Relaxed structures: amorphous SiO2/HfO2 with an oxide layer of 50% Rb and 50% Y

Each slab has the added oxide between SiO2 below and HfO2 above. Learned potentials melted, quenched and relaxed it. DFT then relaxed only its middle, for up to 12 steps.

A slab (Hf24O104Rb4Si24Y4), relaxed in r2SCAN:
160
Lattice="10.5 0 0 0 10.5 0 0 0 29" pbc="T T F"
O 5.884 4.93 5.148
O 6.747 2.186 5.234
O 7.482 9.965 5.3
O 4.007 6.961 5.433
O 6.456 7.503 5.446
O 4.28 2.982 5.597
O 2.08 8.963 5.641
O 2.395 1.121 5.716
Si 5.82 3.424 5.804
O 1.711 3.65 5.8
O 1.597 6.34 5.77
Si 5.43 6.338 5.876
Si 7.099 0.85 6.101
Si 2.645 7.499 6.122
Si 7.484 8.54 6.112
Si 2.865 2.581 6.237
O 9.919 5.189 6.22
O 8.898 7.745 6.159
Si 1.023 4.974 6.411
Si 1.762 10.338 6.471
O 0.201 0.15 6.8
O 5.765 0.5 7
Si 9.241 6.435 7.049
O 8.332 1.097 7.12
O 6.34 3.605 7.345
O 5.428 6.012 7.491
O 7.943 5.783 7.74
O 2.886 7.628 7.727
O 7.07 8.876 7.66
O 3.097 2.569 7.836
Si 9.657 0.679 7.931
O 2.472 10.2 7.915
O 1.308 4.886 8.013
Si 6.574 5.019 8.127
O 10.321 6.966 8.17
Si 6.027 9.979 8.251
Si 3.154 8.936 8.649
O 10.076 2.051 8.725
O 4.735 9.194 8.779
O 9.398 9.883 8.872
Si 0.464 5.774 9.15
Si 3.181 2.615 9.412
O 6.616 0.248 9.497
O 6.556 4.893 9.772
O 4.446 3.495 9.866
O 9.819 4.994 9.932
O 3.511 1.134 9.985
O 1.769 3.11 10.062
O 2.571 9.062 10.127
Si 0.388 2.225 10.2
O 1.385 6.592 10.249
O 0.963 0.704 10.41
Si 9.124 9.347 10.379
Si 2.432 0.109 10.619
O 7.01 2.514 10.636
Si 5.829 3.691 10.668
Si 7.141 0.893 10.842
O 8.002 8.246 10.752
O 0.012 8.814 11.043
O 8.636 0.274 11.118
Y 8.383 5.858 11.52
Si 0.79 7.438 11.517
O 10.295 2.579 11.686
O 2.864 0.002 12.148
O 6.318 0.582 12.181
O 5.578 3.927 12.218
O 10.241 6.604 12.389
O 1.944 7.96 12.546
Y 6.605 8.698 12.677
O 8.536 4.024 12.979
O 4.481 8.497 13.027
Si 3.024 9.096 12.979
O 7.28 6.775 13.094
Si 9.714 2.912 13.204
Y 6.805 2.449 13.35
Rb 2.937 2.579 13.559
O 8.869 1.682 13.943
Rb 10.003 9.582 13.895
O 2.433 9.77 14.332
O 0.257 3.249 14.398
O 7.138 9.413 14.657
Rb 9.726 5.938 14.901
O 5.93 1.776 15.109
Rb 5.306 6.806 15.252
Si 2.988 10.086 15.812
Hf 6.312 0.085 15.957
O 4.494 9.553 16.001
O 2.93 1.181 16.145
Y 9.642 2.063 16.24
O 1.924 9.148 16.619
O 8.133 0.551 16.998
O 0.592 1.077 17.514
O 9.186 3.687 17.621
O 3.77 3.666 17.801
O 6.76 6.702 17.791
O 3.83 6.845 17.793
O 6.455 3.603 17.892
O 1.288 3.685 17.853
Hf 2.548 1.972 17.957
O 5.88 10.473 18.023
O 1.145 6.888 18.117
Hf 7.7 5.028 18.258
Hf 2.591 8.409 18.283
Hf 2.653 5.233 18.433
O 2.752 10.474 18.713
Hf 7.76 0.121 18.975
O 9.41 9.127 19.073
Hf 0.406 0.181 19.328
Hf 5.425 7.014 19.339
Hf 5.213 3.478 19.392
Hf 10.449 3.548 19.352
O 9.361 5.503 19.42
O 9.307 1.43 19.477
O 3.985 1.897 19.527
Hf 10.288 7.294 19.531
Hf 4.743 0.023 19.624
O 4.181 5.295 19.744
O 4.132 8.567 19.651
O 6.564 1.566 19.947
O 1.335 1.957 19.891
O 1.299 8.729 19.919
O 6.703 8.904 19.926
O 1.367 5.088 19.983
O 6.673 5.229 19.96
O 0.187 0.029 21.568
O 5.438 0.027 21.57
O 0.183 3.517 21.578
O 5.434 3.516 21.572
O 0.185 7.015 21.567
O 5.436 7.017 21.565
O 2.712 0.02 21.759
O 7.962 0.023 21.766
O 2.708 3.516 21.772
O 7.959 3.52 21.775
O 2.708 7.013 21.756
O 7.959 7.021 21.763
Hf 1.596 8.767 22.045
Hf 1.592 1.767 22.058
Hf 6.843 1.771 22.06
Hf 1.591 5.264 22.057
Hf 6.844 5.269 22.055
Hf 6.846 8.771 22.053
Hf 4.178 0.016 23.149
Hf 4.176 7.014 23.145
Hf 9.431 0.021 23.153
Hf 4.179 3.514 23.155
Hf 9.427 3.519 23.161
Hf 9.428 7.02 23.15
O 0.22 1.766 23.532
O 5.467 1.768 23.529
O 0.218 5.271 23.529
O 5.467 5.268 23.521
O 0.219 8.771 23.512
O 5.467 8.768 23.517
O 3.028 1.762 23.584
O 8.28 1.769 23.588
O 3.029 5.269 23.581
O 8.278 5.275 23.583
O 3.029 8.764 23.57
O 8.28 8.77 23.581

A slab (Hf24O104Rb4Si24Y4), relaxed in r2SCAN:
160
Lattice="10.5 0 0 0 10.5 0 0 0 29" pbc="T T F"
O 0.84 8.941 5.217
O 9.098 7.178 5.459
O 5.346 7.885 5.536
O 3.725 9.862 5.48
O 8.989 4.465 5.721
O 6.382 10.398 5.671
O 1.665 0.791 5.784
O 8.192 1.866 5.877
O 2.261 3.598 5.948
O 4.191 5.452 5.912
O 6.791 5.821 5.937
Si 2.143 9.735 5.921
Si 9.937 8.491 5.996
Si 5.168 9.394 6.104
O 8.937 9.77 6.085
Si 8.383 5.905 6.206
Si 5.375 6.476 6.335
Si 7.77 0.373 6.385
Si 1.586 2.216 6.546
Si 9.028 3.075 6.573
Si 2.922 4.879 6.74
O 0.037 2.566 6.752
O 1.899 6.135 6.979
O 2.336 8.826 7.282
O 10.449 7.977 7.45
O 5.347 9.317 7.732
O 8.534 5.994 7.831
Si 1.474 7.513 7.759
O 2.355 1.893 7.932
O 5.153 6.781 7.932
O 7.542 0.557 7.98
O 8.458 3.424 8.071
O 3.437 4.273 8.171
Si 5.214 8.133 8.847
Si 8.52 4.809 8.942
Si 2.932 2.97 8.986
O 1.347 7.593 9.338
Si 7.406 0.957 9.573
O 4.096 2.115 9.636
Rb 9.09 8.458 9.639
O 6.71 2.428 9.703
O 10.02 4.886 9.817
O 3.855 7.901 9.778
O 7.393 5.313 9.918
O 8.996 0.958 10.013
O 1.725 3.38 9.994
O 6.375 8.039 9.975
Si 5.321 2.638 10.53
Si 2.488 7.339 10.456
O 6.595 0.055 10.594
O 5.149 4.255 10.665
Si 0.934 4.617 10.688
O 2.133 5.785 10.747
Si 6.495 4.974 11.215
O 0.472 10.295 11.253
Si 9.659 0.778 11.481
Si 6.367 7.854 11.635
O 2.157 8.259 11.739
O 5.906 6.323 11.896
O 5.172 2.063 11.99
O 7.963 7.842 12.143
O 7.296 4.101 12.25
O 9.866 2.086 12.291
O 0.665 4.371 12.27
Si 1.139 9.328 12.372
O 8.631 10.312 12.376
O 5.524 8.79 12.582
Y 5.972 0.371 12.839
O 10.389 8.487 13.058
Si 8.796 8.869 13.09
O 1.885 10.162 13.514
O 1.954 2.359 13.607
Y 8.504 3.101 13.672
Si 1.204 3.83 13.736
Rb 4.774 4.073 13.673
O 4.119 0.938 14.314
Si 2.49 0.974 14.284
O 7.338 1.316 14.395
O 2.281 4.843 14.383
O 8.25 8.979 14.606
O 10.451 3.738 14.775
O 7.957 4.559 15.127
Rb 6.45 6.826 15.392
Hf 8.005 0.095 15.852
O 2.079 0.842 15.853
Rb 0.642 8.356 15.89
O 9.792 0.79 16.165
O 4.714 4.014 16.471
Hf 9.28 4.573 16.546
Y 2.529 4.706 16.51
Y 4.341 1.498 16.561
O 6.2 0.234 16.753
O 0.563 5.702 17.021
O 8.392 6.219 17.248
Hf 0.703 1.302 17.48
O 2.422 2.708 17.533
O 7.775 3.337 17.616
O 10.287 3.082 17.669
O 8.158 9.57 17.727
O 2.906 6.372 17.887
O 4.037 10.409 17.995
Hf 5.904 4.138 18.115
O 0.905 9.855 18.293
O 5.939 6.251 18.372
O 4.992 2.357 18.561
Hf 6.157 9.889 18.668
Hf 0.847 6.19 18.959
O 9.779 1.136 19.2
Hf 8.043 6.415 19.151
O 9.867 7.649 19.218
Hf 8.932 3.05 19.253
O 9.697 4.977 19.31
Hf 9.288 9.634 19.344
Hf 2.761 9.712 19.279
Hf 3.247 2.956 19.374
Hf 4.146 6.594 19.402
O 4.65 8.544 19.419
O 4.48 4.573 19.564
O 7.063 0.74 19.736
O 7.337 8.302 19.746
O 2.217 1.137 19.789
O 7.285 4.483 19.798
O 1.878 4.57 19.774
O 2.058 7.821 19.812
O 3.253 2.803 21.419
O 8.502 2.814 21.41
O 3.255 6.309 21.417
O 8.505 6.3 21.41
O 3.251 9.805 21.418
O 8.499 9.802 21.41
O 0.728 2.807 21.605
O 5.975 2.807 21.605
O 0.731 6.308 21.61
O 5.978 6.306 21.603
O 0.725 9.807 21.604
O 5.974 9.807 21.606
Hf 1.845 1.056 21.901
Hf 7.091 1.057 21.893
Hf 1.847 4.556 21.901
Hf 7.098 4.556 21.896
Hf 1.847 8.058 21.902
Hf 7.094 8.057 21.892
Hf 4.513 2.805 23.001
Hf 9.76 2.806 22.994
Hf 4.515 6.305 22.999
Hf 9.76 6.304 22.996
Hf 4.51 9.805 23.001
Hf 9.758 9.805 22.993
O 0.408 1.056 23.422
O 3.219 1.055 23.372
O 5.661 1.056 23.425
O 8.468 1.058 23.358
O 0.412 4.554 23.424
O 3.224 4.558 23.371
O 5.666 4.555 23.423
O 8.471 4.558 23.371
O 0.41 8.057 23.426
O 3.221 8.058 23.374
O 5.664 8.055 23.422
O 8.469 8.053 23.362

A slab (Hf24O104Rb4Si24Y4), relaxed in r2SCAN:
160
Lattice="10.5 0 0 0 10.5 0 0 0 30" pbc="T T F"
O 9.739 0.756 5.49
O 1.187 9.284 5.62
O 9.006 8.667 5.818
O 8.738 3.546 5.917
O 8.251 6.157 5.902
Si 10.173 9.781 6.076
O 3.973 8.956 6.219
O 6.047 0.08 6.335
O 2.245 6.961 6.277
Si 9.345 2.083 6.401
O 5.645 2.652 6.427
O 3.972 4.904 6.426
O 6.487 8.022 6.488
Si 2.411 8.58 6.492
Si 8.047 7.609 6.615
Si 8.325 4.835 6.839
O 3.032 2.526 6.945
Si 5.438 9.182 6.895
Si 6.451 1.424 7.139
O 0.265 2.458 7.067
Si 4.377 3.445 7.058
Si 2.793 5.747 7.205
O 8.058 1.578 7.261
Si 1.647 2.975 7.699
O 1.712 4.614 7.677
O 6.914 4.845 7.685
O 10.213 9.863 7.697
O 9.506 5.06 7.951
O 2.159 9.079 8.028
O 8.411 7.379 8.224
O 3.34 6.514 8.518
O 5.422 9.258 8.538
O 4.755 3.789 8.619
O 0.404 7.352 8.621
Si 0.667 8.96 8.641
O 5.941 1.275 8.672
Si 9.608 6.411 8.85
O 1.731 2.239 9.129
Si 6.05 4.673 9.066
Si 5.293 0.05 9.491
O 3.746 0.405 9.903
O 5.393 5.895 9.857
Si 3.769 5.967 10.02
O 7.048 3.916 10.086
O 0.455 9.554 10.141
O 2.895 4.598 10.336
Si 1.927 3.288 10.417
O 9.575 6.03 10.39
O 0.437 3.733 10.802
O 8.409 9.055 10.941
O 6.014 10.278 10.877
Si 2.869 0.627 11.21
O 3.685 6.901 11.363
O 7.914 1.908 11.548
O 2.566 2.191 11.47
Si 10.126 4.986 11.526
Si 9.942 9.45 11.463
Si 7.476 3.459 11.591
Si 7.014 9.331 11.727
O 8.741 4.36 12.116
O 6.16 8.021 12.127
O 9.84 0.405 12.211
O 2.562 10.121 12.315
O 10.447 8.372 12.484
O 6.216 3.55 12.573
O 0.621 5.613 12.574
Si 4.82 7.21 12.644
Si 8.447 1.043 12.842
O 7.404 10.243 13.023
Y 1.724 7.449 13.162
O 5.392 5.846 13.255
O 3.896 7.989 13.662
Rb 0.883 2.517 13.753
Si 5.765 4.382 13.932
Rb 4.896 0.782 14.241
O 8.565 1.875 14.164
Rb 8.587 6.73 14.43
O 4.514 3.619 14.558
O 6.966 4.5 14.986
O 1.187 7.173 15.146
O 10.37 4.233 15.826
O 2.445 2.102 16.14
Y 8.153 2.991 16.163
Rb 3.539 8.234 16.437
Hf 0.749 5.993 16.637
Y 4.17 3.275 16.72
O 6.377 1.628 16.815
O 9.806 1.737 16.873
O 2.471 4.819 16.944
Hf 0.904 2.961 17.014
O 9.385 6.428 17.178
O 1.475 7.008 18.259
Hf 6.053 0.528 18.445
O 8.054 3.904 18.388
O 4.239 1.757 18.48
O 4.41 4.299 18.65
O 0.575 4.361 18.598
O 1.202 9.692 18.632
O 4.421 9.758 18.602
O 7.807 9.942 18.599
Y 9.857 0.402 18.652
O 1.213 1.818 18.697
O 4.427 7.002 18.728
Hf 8.918 5.734 18.945
Hf 2.942 5.713 18.988
Hf 2.74 0.524 19.178
O 7.378 6.885 19.351
O 6.341 1.762 19.958
O 9.812 7.204 20.04
O 9.57 1.955 20.143
Hf 1.018 8.225 20.079
Hf 0.818 3.144 20.235
Hf 4.505 3.066 20.191
Hf 7.873 3.103 20.248
Hf 4.379 8.333 20.165
Hf 8.025 8.535 20.181
O 2.661 7.105 20.538
O 2.757 1.868 20.624
O 2.651 4.389 20.594
O 6.161 9.326 20.645
O 9.767 9.637 20.614
O 6.189 4.224 20.75
O 9.537 4.463 20.679
O 2.777 9.624 20.665
O 0.919 3.186 22.326
O 4.444 3.186 22.329
O 7.932 3.184 22.332
O 0.934 8.436 22.325
O 4.453 8.438 22.322
O 7.943 8.435 22.327
O 0.934 0.464 22.518
O 4.439 0.465 22.516
O 7.938 0.465 22.524
O 0.936 5.712 22.524
O 4.441 5.713 22.525
O 7.938 5.714 22.53
Hf 2.686 4.605 22.809
Hf 6.189 4.6 22.818
Hf 9.683 4.599 22.815
Hf 9.685 9.85 22.808
Hf 2.688 9.855 22.802
Hf 6.19 9.851 22.806
Hf 0.931 1.937 23.91
Hf 4.436 1.936 23.91
Hf 7.934 1.937 23.917
Hf 0.94 7.189 23.911
Hf 4.444 7.191 23.91
Hf 7.942 7.191 23.917
O 2.684 0.796 24.327
O 6.181 0.79 24.333
O 9.686 0.791 24.335
O 2.678 3.235 24.276
O 6.183 3.233 24.295
O 9.677 3.234 24.293
O 2.69 6.049 24.334
O 6.189 6.045 24.342
O 9.693 6.043 24.339
O 2.695 8.489 24.274
O 6.194 8.487 24.285
O 9.69 8.486 24.288

A slab (Hf24O104Rb4Si24Y4), relaxed in r2SCAN:
160
Lattice="10.5 0 0 0 10.5 0 0 0 29" pbc="T T F"
O 8.508 2.124 5.206
O 8 7.351 5.217
O 0.157 7.94 5.174
O 2.84 7.321 5.256
O 0.565 1.267 5.361
O 5.884 2.443 5.446
O 5.411 6.386 5.421
O 2.162 9.77 5.37
O 3.276 1.653 5.577
O 7.429 4.682 5.574
O 9.048 9.944 5.572
Si 9.534 1 5.839
Si 1.643 8.293 5.753
Si 9.2 8.319 5.823
Si 7.337 3.072 5.88
Si 6.974 6.236 5.893
Si 1.981 0.748 5.986
Si 3.934 6.487 6.115
O 3.195 5.057 6.341
Si 4.66 1.943 6.395
O 4.979 0.571 7.211
O 9.583 1.3 7.443
O 9.196 7.953 7.426
O 1.437 8.235 7.35
O 7.467 2.858 7.488
O 4.41 3.12 7.485
O 7.012 6.582 7.494
O 1.915 0.639 7.631
Si 3.121 4.091 7.628
O 4.149 7.168 7.557
O 1.792 3.168 7.76
O 7.395 0.229 8.058
Si 8.22 1.629 8.246
Si 5.835 0.018 8.464
Si 8.152 7.243 8.454
Si 1.863 1.843 8.723
O 5.371 9.008 8.697
Si 1.501 8.187 8.935
O 3.158 4.942 8.984
Si 4.386 7.802 9.007
O 2.994 8.473 9.5
O 1.052 6.749 9.571
O 7.475 8.262 9.579
O 0.55 9.291 9.646
O 3.179 1.928 9.678
O 8.467 2.101 9.746
O 8.955 6.483 9.651
O 0.656 1.715 9.789
O 5.714 0.824 9.862
O 4.731 6.605 10.109
Si 3.735 5.33 10.431
Si 8.345 7.601 10.78
O 4.231 3.933 11.111
Si 3.523 2.453 11.188
Si 1.113 6.467 11.177
Si 0.29 9.195 11.245
Si 8.346 2.506 11.298
Si 0.7 1.633 11.405
Si 5.878 0.657 11.502
O 8.185 4.095 11.508
O 2.552 5.792 11.459
O 9.238 8.794 11.451
O 10.392 5.622 11.794
O 0.779 0.075 11.924
O 7.139 1.666 11.941
O 2.031 2.424 11.937
O 1.137 7.956 11.896
O 4.491 1.471 12.007
O 9.803 2.171 11.998
O 7.912 6.655 11.994
O 5.956 9.722 12.089
Si 8.845 5.326 12.337
Rb 3.57 8.987 13.375
O 8.866 5.148 13.897
Rb 7.174 8.465 14.242
Rb 0.96 1.708 15.011
O 5.867 5.968 15.105
O 6.184 0.302 15.334
Y 7.458 4.608 15.526
Rb 0.145 6.465 15.59
O 2.928 10.372 15.776
O 2.611 7.531 15.877
Y 4.515 1.388 15.974
Y 4.02 5.814 16.021
O 9.309 9.79 16.05
Y 7.937 1.119 16.14
O 9.237 3.089 16.095
O 2.995 3.707 16.101
O 6.201 3.01 16.195
Hf 2.828 8.988 17.205
O 4.58 7.62 17.64
O 7.802 4.959 17.713
O 0.936 2.216 17.751
O 0.855 4.844 17.843
O 7.748 7.757 17.779
O 4.543 10.204 17.825
Hf 9.415 9.091 17.907
O 0.962 9.699 17.916
O 4.355 2.334 17.975
O 4.442 4.926 17.996
O 7.659 10.316 17.963
O 7.859 2.419 18.104
Hf 9.73 3.417 18.052
Hf 2.564 3.508 18.07
Hf 6.084 3.477 18.309
Hf 6.1 8.816 18.325
O 9.887 7.26 18.854
O 2.468 7.272 19.006
Hf 7.902 6.2 19.295
Hf 0.981 0.772 19.367
Hf 0.907 6.086 19.442
Hf 4.27 6.333 19.409
Hf 4.295 0.902 19.505
Hf 7.891 1.038 19.57
O 9.755 2.01 19.591
O 2.569 2.06 19.628
O 6.101 7.323 19.69
O 6.067 2.055 19.774
O 9.55 4.834 19.824
O 9.548 10.014 19.795
O 2.643 4.817 19.863
O 6.267 4.813 19.865
O 2.693 10.065 19.91
O 6.089 10.019 19.955
O 4.38 0.7 21.547
O 7.877 0.695 21.548
O 7.88 5.945 21.547
O 4.379 5.951 21.549
O 0.882 0.692 21.55
O 0.882 5.944 21.552
O 0.879 3.415 21.743
O 4.379 3.423 21.741
O 7.88 3.418 21.743
O 0.879 8.665 21.745
O 4.38 8.673 21.748
O 7.88 8.668 21.738
Hf 2.629 4.535 22.032
Hf 6.13 4.536 22.03
Hf 9.631 4.532 22.033
Hf 2.628 9.784 22.035
Hf 6.13 9.786 22.031
Hf 9.63 9.781 22.03
Hf 0.879 1.946 23.135
Hf 4.379 1.949 23.131
Hf 7.878 1.947 23.133
Hf 0.879 7.195 23.136
Hf 4.379 7.199 23.136
Hf 7.879 7.198 23.13
O 2.631 0.653 23.508
O 6.13 0.654 23.506
O 9.628 0.652 23.501
O 2.631 5.903 23.507
O 6.13 5.904 23.504
O 9.629 5.902 23.504
O 2.629 3.095 23.559
O 6.128 3.096 23.556
O 9.629 3.093 23.562
O 2.627 8.345 23.563
O 6.132 8.346 23.558
O 9.627 8.344 23.559

A slab (Hf24O104Rb4Si24Y4), relaxed in r2SCAN:
160
Lattice="10.5 0 0 0 10.5 0 0 0 30" pbc="T T F"
O 2.934 7.616 5.388
O 2.021 5.082 5.542
O 2.283 10.496 5.756
O 10.009 3.853 5.907
O 4.697 5.555 5.946
Si 3.159 6.142 6.072
O 1.854 2.555 6.162
O 7.084 4.106 6.162
Si 1.091 3.98 6.34
Si 2.674 8.983 6.27
O 6.705 0.15 6.521
Si 2.622 1.268 6.74
O 4.266 1.364 6.728
O 9.384 10.019 6.717
Si 8.585 3.684 6.753
Si 6.032 5.204 6.836
O 4.204 9.258 6.847
Si 5.177 0.056 7.127
O 8.49 2.088 7.097
O 6.965 6.523 7.09
O 1.292 8.655 7.102
Si 8.154 0.487 7.248
O 9.471 7.399 7.32
Si 10.236 8.835 7.513
O 2.877 6.383 7.659
O 1.141 4.42 7.906
O 8.774 4.814 7.934
Si 8.352 6.4 7.952
O 2.164 1.002 8.3
O 5.543 4.683 8.31
Si 2.068 5.465 8.723
O 5.476 10.496 8.69
O 8.065 0.122 8.826
O 10.206 9.215 9.093
O 8.094 6.757 9.469
O 4.29 2.608 9.623
Si 4.656 4.243 9.579
O 3.152 4.782 9.64
Si 2.921 1.603 9.683
O 1.188 6.433 9.698
Si 9.093 10.045 9.944
Si 4.899 9.868 10.135
O 3.433 0.139 10.29
O 5.074 8.197 10.254
O 1.756 2.399 10.467
O 5.448 5.228 10.617
Si 8.383 7.306 10.931
O 8.302 8.932 10.901
O 9.486 0.59 11.045
Si 5.496 6.781 11.144
Si 0.909 6.354 11.311
O 9.847 6.865 11.492
O 5.54 10.398 11.595
O 1.378 4.88 11.739
O 7.01 6.961 11.738
Si 1.125 3.249 11.767
O 10.014 3.215 11.809
O 1.833 7.373 12.234
O 4.436 6.668 12.328
Y 7.881 0.566 12.611
Rb 1.19 10.338 12.582
O 7.749 2.601 12.93
O 1.853 2.575 12.994
Si 9.064 3.564 13.133
Si 3.246 7.403 13.096
O 3.721 8.976 13.12
Si 4.884 10.15 13.155
O 8.817 5.066 13.52
O 4.15 0.83 13.989
O 6.225 9.87 13.996
O 9.301 0.294 14.14
Rb 8.383 7.746 14.121
O 9.912 2.899 14.41
O 3.109 6.7 14.538
O 4.062 4.171 14.569
Y 2.854 2.421 14.836
Si 9.811 1.452 15.172
Rb 6.777 3.534 15.389
Si 4.015 5.555 15.385
O 0.903 1.142 15.553
O 5.486 6.164 15.723
Rb 0.117 5.22 16.037
Y 4.922 10.311 16.168
O 8.853 1.681 16.435
O 8.463 7.335 16.641
O 3.264 1.391 16.805
O 3.252 5.175 16.768
O 0.506 8.93 16.785
O 3.247 9.161 16.856
Hf 1.645 0.024 17.142
O 6.034 8.759 17.247
Hf 6.672 6.734 17.28
O 7.49 4.897 17.692
O 5.421 0.818 18.04
Hf 9.645 8.262 17.972
O 8.594 9.931 18.159
O 0.439 0.787 18.562
Y 8.938 1.679 18.602
O 2.33 3.329 18.692
O 10.235 6.441 18.727
O 2.305 6.846 18.682
O 9.947 3.619 18.83
Hf 3.481 5.073 18.768
O 4.967 6.658 18.786
Hf 3.559 8.436 18.757
Hf 6.769 9.938 18.86
Hf 3.78 1.788 19.017
O 2.669 10.324 19.075
Hf 8.706 5.177 19.239
O 7.615 7.103 19.165
O 4.832 3.652 19.455
O 5.131 9.134 19.846
O 7.239 1.063 19.945
O 0.23 8.707 19.896
Hf 0.914 3.435 20.287
Hf 1.076 6.865 20.343
Hf 0.779 0.083 20.483
O 2.374 5.092 20.549
Hf 6.097 7.349 20.533
O 2.162 1.746 20.652
O 2.887 8.157 20.741
O 4.681 1.502 20.849
O 10.017 1.712 20.839
O 7.607 4.457 20.775
O 7.348 9.119 20.757
O 10.235 5.163 20.929
Hf 5.827 3.583 21.396
O 5.057 5.691 21.552
Hf 6.016 0.072 21.652
O 7.479 6.87 22.002
O 5.43 8.378 22.229
O 1.902 10.186 22.228
O 6.808 2.071 22.298
O 1.538 3.542 22.353
O 1.756 6.802 22.368
O 9.913 10.161 22.351
Hf 3.114 1.55 22.49
Hf 8.72 1.407 22.642
O 4.162 3.368 22.642
Hf 8.753 5.23 22.608
O 9.799 7.02 22.605
Hf 3.057 5.163 22.667
Hf 3.345 8.586 22.676
O 9.408 3.326 22.847
O 4.341 0.01 22.914
Hf 8.416 8.529 23.013
O 7.413 10.323 23.011
O 6.844 4.742 23.387
Hf 5.97 6.606 23.466
O 3.975 6.753 23.728
Hf 0.721 10.259 23.941
Hf 0.545 3.374 24.047
Hf 0.659 6.912 24.066
O 1.933 1.591 24.153
O 9.929 1.409 24.335
O 2.014 8.638 24.306
O 1.926 5.017 24.376
O 9.949 5.2 24.388
O 7.246 7.733 24.418
O 9.987 8.67 24.491

A slab (Hf24O104Rb4Si24Y4), relaxed in r2SCAN:
160
Lattice="10.5 0 0 0 10.5 0 0 0 30" pbc="T T F"
O 0.076 7.246 5.443
O 2.615 6.814 5.619
O 3.907 4.44 6.023
O 7.717 6.801 5.972
O 5.443 2.107 6.109
O 1.752 9.341 6.085
O 6.523 4.466 6.16
Si 1.427 7.761 6.194
O 3.986 0.092 6.269
O 5.176 6.732 6.261
Si 9.23 7.217 6.372
Si 3.738 6.014 6.451
O 6.92 10.473 6.455
Si 5.208 3.607 6.586
O 9.103 8.836 6.558
Si 6.545 5.991 6.728
Si 5.449 0.635 6.789
Si 2.524 10.424 7.016
O 1.488 1.186 7.242
Si 8.323 10.082 7.225
O 9.348 0.839 7.427
O 9.539 5.99 7.416
O 10.342 3.313 7.456
O 1.266 7.563 7.811
Si 0.108 1.765 7.937
O 3.376 6.123 8.036
O 5.057 3.62 8.203
Si 10.142 4.735 8.237
O 5.37 0.556 8.408
O 6.45 5.825 8.379
O 2.964 9.984 8.535
O 7.96 9.428 8.652
O 1.083 5.178 8.847
Si 2.001 6.512 8.807
Si 5.653 4.68 9.266
Si 4.172 0.146 9.414
O 9.155 4.542 9.511
O 0.189 1.837 9.566
O 10.154 8.944 10.142
O 6.606 3.82 10.238
O 1.847 7.265 10.228
Si 8.586 9.506 10.172
O 4.633 5.458 10.264
O 4.649 9.312 10.276
O 3.857 1.331 10.448
O 8.239 0.495 10.737
Si 9.588 4.921 11.025
Si 0.469 7.78 10.982
Si 0.335 2.313 11.119
O 10.028 6.454 11.193
O 0.383 3.952 11.341
O 7.99 8.6 11.332
O 1.663 1.657 11.705
Si 5.125 6.046 11.698
Si 6.876 3.835 11.827
O 6.528 6.784 11.777
Si 4.343 8.849 11.81
Si 3.16 1.087 11.905
O 8.333 4.599 12.031
O 4.026 7.22 12.039
O 9.668 1.95 12.149
Si 8.247 1.172 12.239
O 3.184 9.945 12.227
O 7.069 2.334 12.37
O 0.924 8.302 12.408
O 5.575 4.637 12.52
Si 7.034 8.147 12.541
O 5.692 9.098 12.677
O 3.724 1.706 13.233
O 8.193 0.262 13.53
Rb 2.436 4.012 13.692
O 7.721 7.895 13.943
Si 1.166 8.547 14.014
O 0.697 10.106 14.349
O 2.699 8.469 14.479
Y 2.965 0.187 14.764
Rb 8.847 5.468 14.799
O 0.105 7.626 14.816
Y 9.113 9.345 14.923
O 2.073 2.178 15.78
O 4.588 0.977 16.046
Rb 7.121 1.773 16.115
O 9.412 3.309 16.731
Rb 2.211 7.139 16.78
Y 0.182 1.578 16.859
O 9.175 10.257 16.874
O 2.187 10.484 17.148
Hf 3.346 1.69 17.269
O 1.124 2.84 18.522
O 3.936 3.22 18.597
Y 9.065 4.369 18.596
O 7.099 3.169 18.695
O 7.206 5.751 18.73
O 0.421 8.468 18.687
O 7.283 8.505 18.729
O 0.591 5.609 18.771
O 3.892 8.574 18.791
O 0.267 0.495 18.906
O 7.286 0.492 18.869
O 3.999 0.598 18.927
O 3.855 5.712 18.852
Hf 9.052 9.729 18.967
Hf 2.051 9.69 19.099
Hf 5.649 4.481 19.238
Hf 2.204 4.443 19.277
Hf 5.649 9.65 19.278
O 9.248 2.925 20.213
Hf 7.426 1.877 20.312
Hf 0.329 7.052 20.28
Hf 7.435 7.066 20.291
Hf 0.447 1.855 20.374
Hf 3.859 7.148 20.359
O 9.131 8.247 20.427
Hf 3.941 1.893 20.483
O 2.104 8.194 20.549
O 5.598 3.042 20.689
O 9.126 5.761 20.734
O 5.636 8.229 20.664
O 2.146 0.461 20.761
O 9.085 0.462 20.784
O 2.231 3.05 20.754
O 5.632 5.723 20.824
O 5.628 0.475 20.856
O 2.153 5.717 20.851
O 0.39 1.623 22.491
O 3.881 1.623 22.49
O 7.387 1.618 22.488
O 0.394 6.87 22.471
O 3.877 6.871 22.473
O 7.387 6.864 22.469
O 0.389 4.341 22.683
O 3.889 4.342 22.683
O 7.388 4.336 22.674
O 0.391 9.595 22.673
O 3.887 9.595 22.673
O 7.389 9.591 22.667
Hf 2.139 0.214 22.971
Hf 5.639 0.208 22.966
Hf 9.14 0.208 22.966
Hf 2.138 5.458 22.962
Hf 5.639 5.452 22.957
Hf 9.139 5.452 22.957
Hf 0.388 2.871 24.078
Hf 3.888 2.872 24.077
Hf 7.389 2.869 24.074
Hf 0.391 8.118 24.058
Hf 3.887 8.12 24.059
Hf 7.389 8.117 24.053
O 5.639 1.573 24.443
O 9.138 1.571 24.446
O 2.137 6.825 24.437
O 5.637 6.824 24.424
O 9.14 6.821 24.425
O 2.138 1.576 24.453
O 2.139 4.02 24.496
O 5.642 4.018 24.496
O 9.135 4.016 24.495
O 2.139 9.268 24.49
O 5.641 9.264 24.485
O 9.137 9.261 24.483
